Tetragonal Zn5CrFe2O8 from first principles

Zn5CrFe2O8 was derived from Mg5CuNi2O8 (P4/mmm; itself a constructed crystal) by replacing Cu by Cr, then replacing Mg by Zn, then replacing Ni by Fe.

The DFT code relaxed the cell in PBEsol, with the DFT code's soft PAW datasets, plane waves to 420 eV, Gaussian smearing of 0.1 eV. A copy was also relaxed with the machine-learned potential SevenNet-l3i5.

Computing times, on virtual CPUs of a shared AMD EPYC server
Method | k-points | One run
PBEsol | 8×8×4 | 89 s on 1 CPU
r2SCAN | 8×8×4 | 98 s on 1 CPU
SevenNet-l3i5 | n/a | 1 s on 1 CPU
One run is the wall time to compute the 16-atom cell from scratch, at fixed geometry with those k-points, plus any analysis of its bands, orbitals and charges, which differs between methods.

PBEsol: This metal's phonons change too much with the k-mesh or smearing to give. PBEsol often misses the gap of magnetic compounds like this one. Bulk Zn5CrFe2O8 was computed with parallel spins. At its relaxed geometry under PBEsol, the lower of two antiparallel starts ends within 15 meV per magnetic atom, so the true order is left open. A review of the runs doubts the band gap from r2SCAN, as the run may have ended in a false, metastable or unconverged electronic or spin state.

The crystal is tetragonal (P4/mmm). Its primitive cell in POSCAR format:
Zn5CrFe2O8
1.0
4.2414 0 0
0 4.2414 0
0 0 8.6699
O Zn Fe Cr
8 5 2 1
Direct
0 0.5 0.5
0.5 0 0.5
0 0.5 0
0.5 0 0
0 0 0.2349
0 0 0.7651
0.5 0.5 0.2466
0.5 0.5 0.7534
0.5 0.5 0
0 0.5 0.2521
0 0.5 0.7479
0.5 0 0.2521
0.5 0 0.7479
0 0 0.5
0.5 0.5 0.5
0 0 0

Property | Method and value
Formation energy (eV/atom) | PBEsol gives −1.183
Spin moment per atom (μB) | PBEsol gives 0.70
Volume per atom (Å³) | PBEsol gives 9.75, SevenNet-l3i5 gives 10.39
Bulk modulus (GPa) | PBEsol gives 182

It has no band gap in PBEsol, and the states at the Fermi level are mainly Fe d. The hybrid HSE06 in a DFT program has no result, as its electronic state failed the program's own checks. PBEsol+DMFT in the program w2dynamics has no result, as its Monte Carlo chains stayed in different states.

At 0 K, PBEsol finds it unstable, with imaginary vibration at the zone centre (down to 28i cm⁻¹).